Relaxed structures from a DFT study of these cases:
- the Al-Ru pair (Al on Cu's site and Ru on Cu's site) in Cu (Fm-3m); 108-site supercell
- Al on Cu's site in Cu (Fm-3m); 108-site supercell
- Ru on Cu's site in Cu (Fm-3m); 108-site supercell

They can include metastable forms, forms that only their symmetry keeps from distorting, and reference structures, such as a clean host or a free molecule. Many lattices were held, and may come from another functional. Learned potentials proposed many of the starting structures, and made any amorphous part.

A supercell with Ru in place of Cu (107 Cu and 1 Ru atoms), relaxed in r2SCAN:
108
Lattice="0 0 10.7158 10.7158 0 0 0 10.7158 0" pbc="T T T"
Cu 0.007 0 0
Cu 3.565 0 0
Ru 7.144 0 0
Cu 1.786 1.791 0
Cu 5.336 1.808 0
Cu 8.952 1.808 0
Cu 0.007 3.579 0
Cu 3.564 3.579 0
Cu 7.144 3.579 0
Cu 1.786 5.358 0
Cu 5.353 5.358 0
Cu 8.935 5.358 0
Cu 0.007 7.136 0
Cu 3.564 7.136 0
Cu 7.144 7.137 0
Cu 1.786 8.925 0
Cu 5.336 8.908 0
Cu 8.952 8.908 0
Cu 1.786 0 1.791
Cu 5.336 0 1.808
Cu 8.952 0 1.808
Cu 0.008 1.793 1.793
Cu 3.564 1.793 1.793
Cu 7.144 1.808 1.808
Cu 1.786 3.577 1.791
Cu 5.351 3.579 1.793
Cu 8.936 3.579 1.793
Cu 0.005 5.358 1.791
Cu 3.567 5.358 1.791
Cu 7.144 5.358 1.791
Cu 1.786 7.139 1.791
Cu 5.351 7.136 1.793
Cu 8.936 7.136 1.793
Cu 0.008 8.923 1.793
Cu 3.564 8.923 1.793
Cu 7.144 8.908 1.808
Cu 0.007 0 3.579
Cu 3.564 0 3.579
Cu 7.144 0 3.579
Cu 1.786 1.791 3.577
Cu 5.351 1.793 3.579
Cu 8.936 1.793 3.579
Cu 0.004 3.576 3.576
Cu 3.568 3.576 3.576
Cu 7.144 3.579 3.579
Cu 1.786 5.358 3.576
Cu 5.353 5.358 3.577
Cu 8.935 5.358 3.577
Cu 0.004 7.14 3.576
Cu 3.568 7.14 3.576
Cu 7.144 7.136 3.579
Cu 1.786 8.925 3.577
Cu 5.351 8.923 3.579
Cu 8.936 8.923 3.579
Cu 1.786 0 5.358
Cu 5.353 0 5.358
Cu 8.935 0 5.358
Cu 0.005 1.791 5.358
Cu 3.567 1.791 5.358
Cu 7.144 1.791 5.358
Cu 1.786 3.576 5.358
Cu 5.353 3.577 5.358
Cu 8.935 3.577 5.358
Cu 0.004 5.358 5.358
Cu 3.568 5.358 5.358
Cu 7.144 5.358 5.358
Cu 1.786 7.14 5.358
Cu 5.353 7.139 5.358
Cu 8.935 7.139 5.358
Cu 0.005 8.925 5.358
Cu 3.567 8.925 5.358
Cu 7.144 8.925 5.358
Cu 0.007 0 7.136
Cu 3.564 0 7.136
Cu 7.144 0 7.137
Cu 1.786 1.791 7.139
Cu 5.351 1.793 7.136
Cu 8.936 1.793 7.136
Cu 0.004 3.576 7.14
Cu 3.568 3.576 7.14
Cu 7.144 3.579 7.136
Cu 1.786 5.358 7.14
Cu 5.353 5.358 7.139
Cu 8.935 5.358 7.139
Cu 0.004 7.14 7.14
Cu 3.568 7.14 7.14
Cu 7.144 7.136 7.136
Cu 1.786 8.925 7.139
Cu 5.351 8.923 7.136
Cu 8.936 8.923 7.136
Cu 1.786 0 8.925
Cu 5.336 0 8.908
Cu 8.952 0 8.908
Cu 0.008 1.793 8.923
Cu 3.564 1.793 8.923
Cu 7.144 1.808 8.908
Cu 1.786 3.577 8.925
Cu 5.351 3.579 8.923
Cu 8.936 3.579 8.923
Cu 0.005 5.358 8.925
Cu 3.567 5.358 8.925
Cu 7.144 5.358 8.925
Cu 1.786 7.139 8.925
Cu 5.351 7.136 8.923
Cu 8.936 7.136 8.923
Cu 0.008 8.923 8.923
Cu 3.564 8.923 8.923
Cu 7.144 8.908 8.908

A supercell with Al in place of Cu and Ru in place of Cu (1 Al, 106 Cu and 1 Ru atoms), relaxed in r2SCAN:
108
Lattice="0 0 10.7158 10.7158 0 0 0 10.7158 0" pbc="T T T"
Cu 0.023 0.018 0
Cu 3.566 -0.001 0
Cu 1.792 1.795 0
Cu 5.352 1.792 0
Cu 8.943 1.793 0
Cu 0.005 3.577 0
Cu 3.572 3.572 0
Cu 7.145 3.578 0
Cu 1.795 5.349 0
Cu 5.349 5.352 0
Cu 8.932 5.358 0
Cu 0.025 7.119 0
Cu 3.567 7.138 0
Cu 7.125 7.121 0
Cu 1.786 8.927 0
Cu 5.351 8.917 0
Ru 8.927 8.932 0
Al 7.148 10.712 0
Cu 1.793 0.007 1.794
Cu 5.339 0.006 1.8
Cu 8.946 0.026 1.832
Cu 0.01 1.798 1.796
Cu 3.568 1.794 1.79
Cu 7.138 1.805 1.8
Cu 1.789 3.575 1.791
Cu 5.349 3.576 1.79
Cu 8.933 3.574 1.791
Cu 0.007 5.352 1.792
Cu 3.568 5.355 1.791
Cu 7.137 5.351 1.794
Cu 1.792 7.137 1.792
Cu 5.346 7.134 1.796
Cu 8.931 7.119 1.811
Cu 0.024 8.928 1.811
Cu 3.57 8.926 1.791
Cu 7.118 8.914 1.832
Cu 0.013 0.006 3.587
Cu 3.566 0.006 3.579
Cu 7.135 0.009 3.587
Cu 1.79 1.792 3.577
Cu 5.35 1.794 3.575
Cu 8.932 1.798 3.584
Cu 0.007 3.575 3.578
Cu 3.569 3.574 3.576
Cu 7.138 3.578 3.579
Cu 8.931 5.349 3.581
Cu 1.789 5.355 3.576
Cu 5.352 5.353 3.577
Cu 0.008 7.136 3.579
Cu 3.568 7.137 3.578
Cu 7.138 7.13 3.587
Cu 1.795 8.929 3.581
Cu 5.346 8.927 3.584
Cu 8.935 8.925 3.58
Cu 1.792 0.006 5.358
Cu 5.348 0.006 5.358
Cu 8.932 0.002 5.358
Cu 0.007 1.793 5.358
Cu 3.57 1.792 5.358
Cu 7.138 1.796 5.358
Cu 1.789 3.574 5.358
Cu 5.352 3.574 5.358
Cu 8.931 3.574 5.358
Cu 0.005 5.354 5.358
Cu 3.57 5.355 5.358
Cu 7.138 5.352 5.358
Cu 1.79 7.138 5.358
Cu 5.35 7.137 5.358
Cu 8.933 7.136 5.358
Cu 0.008 8.927 5.358
Cu 3.57 8.929 5.358
Cu 7.141 8.927 5.358
Cu 0.013 0.006 7.128
Cu 3.566 0.006 7.137
Cu 7.135 0.009 7.129
Cu 1.79 1.792 7.139
Cu 5.35 1.794 7.141
Cu 8.932 1.798 7.132
Cu 0.007 3.575 7.138
Cu 3.569 3.574 7.14
Cu 7.138 3.578 7.137
Cu 8.931 5.349 7.135
Cu 1.789 5.355 7.139
Cu 5.352 5.353 7.139
Cu 0.008 7.136 7.137
Cu 3.568 7.137 7.138
Cu 7.138 7.13 7.128
Cu 1.795 8.929 7.135
Cu 5.346 8.927 7.132
Cu 8.935 8.925 7.136
Cu 1.793 0.007 8.922
Cu 5.339 0.006 8.916
Cu 8.946 0.026 8.884
Cu 0.01 1.798 8.92
Cu 3.568 1.794 8.925
Cu 7.138 1.805 8.916
Cu 1.789 3.575 8.925
Cu 5.349 3.576 8.925
Cu 8.933 3.574 8.925
Cu 0.007 5.352 8.923
Cu 3.568 5.355 8.925
Cu 7.137 5.351 8.922
Cu 1.792 7.137 8.923
Cu 5.346 7.134 8.92
Cu 8.931 7.119 8.905
Cu 0.024 8.928 8.905
Cu 3.57 8.926 8.925
Cu 7.118 8.914 8.884

A supercell with Al in place of Cu and Ru in place of Cu (1 Al, 106 Cu and 1 Ru atoms), relaxed in r2SCAN:
108
Lattice="0 0 10.7158 10.7158 0 0 0 10.7158 0" pbc="T T T"
Cu 0 0 0
Ru 3.581 0 0
Al 7.128 0 0
Cu 1.768 1.805 0
Cu 5.372 1.826 0
Cu 8.933 1.796 0
Cu 3.567 3.58 0
Cu 7.152 3.588 0
Cu 10.711 3.579 0
Cu 1.78 5.358 0
Cu 5.357 5.358 0
Cu 8.936 5.358 0
Cu 3.567 7.136 0
Cu 7.152 7.128 0
Cu 10.711 7.137 0
Cu 1.768 8.911 0
Cu 5.372 8.889 0
Cu 8.933 8.92 0
Cu 1.768 0 1.805
Cu 5.372 0 1.826
Cu 8.933 0 1.796
Cu 3.574 1.812 1.812
Cu 7.15 1.805 1.805
Cu 10.708 1.792 1.792
Cu 1.778 3.577 1.791
Cu 5.361 3.588 1.799
Cu 8.935 3.579 1.794
Cu -0.001 5.358 1.79
Cu 3.566 5.358 1.79
Cu 7.151 5.358 1.795
Cu 1.778 7.139 1.791
Cu 5.361 7.127 1.799
Cu 8.935 7.137 1.794
Cu 3.574 8.904 1.812
Cu 7.15 8.91 1.805
Cu 10.708 8.924 1.792
Cu 3.567 0 3.58
Cu 7.152 0 3.588
Cu 10.711 0 3.579
Cu 1.778 1.791 3.577
Cu 5.361 1.799 3.588
Cu 8.935 1.794 3.579
Cu 0 3.575 3.575
Cu 3.567 3.581 3.581
Cu 7.15 3.581 3.581
Cu 1.779 5.358 3.575
Cu 5.359 5.358 3.581
Cu 8.936 5.358 3.577
Cu 0 7.14 3.575
Cu 3.567 7.134 3.581
Cu 7.15 7.135 3.581
Cu 1.778 8.925 3.577
Cu 5.361 8.917 3.588
Cu 8.935 8.922 3.579
Cu 1.78 0 5.358
Cu 5.357 0 5.358
Cu 8.936 0 5.358
Cu -0.001 1.79 5.358
Cu 3.566 1.79 5.358
Cu 7.151 1.795 5.358
Cu 1.779 3.575 5.358
Cu 5.359 3.581 5.358
Cu 8.936 3.577 5.358
Cu 0.001 5.358 5.358
Cu 3.565 5.358 5.358
Cu 7.151 5.358 5.358
Cu 1.779 7.141 5.358
Cu 5.359 7.135 5.358
Cu 8.936 7.139 5.358
Cu -0.001 8.926 5.358
Cu 3.566 8.925 5.358
Cu 7.151 8.921 5.358
Cu 3.567 0 7.136
Cu 7.152 0 7.128
Cu 10.711 0 7.137
Cu 1.778 1.791 7.139
Cu 5.361 1.799 7.127
Cu 8.935 1.794 7.137
Cu 0 3.575 7.14
Cu 3.567 3.581 7.134
Cu 7.15 3.581 7.135
Cu 1.779 5.358 7.141
Cu 5.359 5.358 7.135
Cu 8.936 5.358 7.139
Cu 0 7.14 7.14
Cu 3.567 7.134 7.134
Cu 7.15 7.135 7.135
Cu 1.778 8.925 7.139
Cu 5.361 8.917 7.127
Cu 8.935 8.922 7.137
Cu 1.768 0 8.911
Cu 5.372 0 8.889
Cu 8.933 0 8.92
Cu 3.574 1.812 8.904
Cu 7.15 1.805 8.91
Cu 10.708 1.792 8.924
Cu 1.778 3.577 8.925
Cu 5.361 3.588 8.917
Cu 8.935 3.579 8.922
Cu -0.001 5.358 8.926
Cu 3.566 5.358 8.925
Cu 7.151 5.358 8.921
Cu 1.778 7.139 8.925
Cu 5.361 7.127 8.917
Cu 8.935 7.137 8.922
Cu 3.574 8.904 8.904
Cu 7.15 8.91 8.91
Cu 10.708 8.924 8.924

A supercell with Al in place of Cu and Ru in place of Cu (1 Al, 106 Cu and 1 Ru atoms), relaxed in r2SCAN:
108
Lattice="0 0 10.7158 10.7158 0 0 0 10.7158 0" pbc="T T T"
Cu 1.793 1.79 0.006
Cu 5.343 1.795 0.008
Cu 8.94 1.796 0.001
Cu 0.009 3.581 0.006
Cu 3.568 3.58 0.004
Cu 7.138 3.584 0.007
Cu 1.789 5.361 0.003
Cu 5.351 5.362 0.003
Cu 8.933 5.365 0.006
Cu 0.008 7.14 0.004
Cu 3.568 7.139 0.003
Cu 7.14 7.137 0.005
Cu 1.79 8.923 0.003
Cu 5.344 8.915 0.004
Cu 8.939 8.915 0.008
Cu 0.012 10.71 0.007
Cu 3.566 10.712 0.005
Al 7.134 10.706 0.015
Cu 0.006 1.79 1.789
Cu 3.571 1.79 1.788
Cu 7.143 1.797 1.797
Cu 1.791 3.578 1.787
Cu 5.351 3.58 1.79
Cu 8.934 3.578 1.789
Cu 0.006 5.363 1.787
Cu 3.57 5.361 1.787
Cu 7.14 5.362 1.79
Cu 1.789 7.142 1.787
Cu 5.352 7.141 1.79
Cu 8.934 7.143 1.788
Cu 0.008 8.923 1.79
Cu 3.569 8.923 1.79
Cu 7.139 8.914 1.802
Cu 1.79 10.712 1.79
Cu 5.342 10.711 1.802
Cu 8.941 10.715 1.797
Cu 1.795 1.788 3.565
Cu 5.348 1.791 3.567
Cu 8.935 1.791 3.574
Cu 0.009 3.581 3.567
Cu 3.569 3.579 3.57
Cu 7.138 3.582 3.569
Cu 1.79 5.362 3.568
Cu 5.353 5.362 3.571
Cu 8.932 5.367 3.565
Cu 0.007 7.141 3.57
Cu 3.57 7.142 3.572
Cu 7.14 7.138 3.574
Cu 1.79 8.925 3.571
Cu 5.35 8.922 3.573
Cu 8.935 8.919 3.567
Cu 0.01 10.71 3.569
Cu 3.566 10.712 3.574
Cu 7.138 10.71 3.571
Cu 0.026 1.788 5.334
Cu 7.122 1.789 5.335
Cu 8.932 3.598 5.334
Cu 8.933 10.694 5.335
Cu 3.57 1.788 5.354
Cu 1.793 3.58 5.351
Cu 5.348 3.58 5.352
Cu 0.008 5.365 5.351
Cu 3.571 5.363 5.353
Cu 7.138 5.364 5.353
Cu 1.791 7.143 5.353
Cu 5.352 7.141 5.354
Cu 8.932 7.142 5.354
Cu 0.008 8.92 5.352
Cu 3.569 8.924 5.354
Cu 7.138 8.919 5.351
Cu 1.792 10.71 5.353
Cu 5.347 10.71 5.351
Cu 1.789 1.788 7.141
Cu 5.352 1.788 7.142
Ru 8.936 1.792 7.135
Cu 0.024 3.596 7.141
Cu 3.569 3.578 7.141
Cu 7.122 3.594 7.141
Cu 1.794 5.366 7.142
Cu 5.349 5.364 7.142
Cu 8.931 5.361 7.141
Cu 0.006 7.141 7.141
Cu 3.57 7.142 7.141
Cu 7.141 7.139 7.139
Cu 1.792 8.921 7.142
Cu 5.348 8.919 7.141
Cu 8.932 8.924 7.142
Cu 0.022 10.694 7.141
Cu 3.567 10.713 7.139
Cu 7.121 10.693 7.138
Cu 0.024 1.789 8.947
Cu 3.569 1.789 8.929
Cu 7.123 1.792 8.944
Cu 1.793 3.58 8.934
Cu 5.347 3.58 8.933
Cu 8.933 3.596 8.947
Cu 0.008 5.365 8.934
Cu 3.57 5.362 8.932
Cu 7.138 5.365 8.933
Cu 1.79 7.142 8.932
Cu 5.35 7.14 8.93
Cu 8.933 7.141 8.929
Cu 0.008 8.919 8.933
Cu 3.568 8.922 8.93
Cu 7.136 8.911 8.926
Cu 1.793 10.71 8.933
Cu 5.339 10.708 8.926
Cu 8.936 10.695 8.944
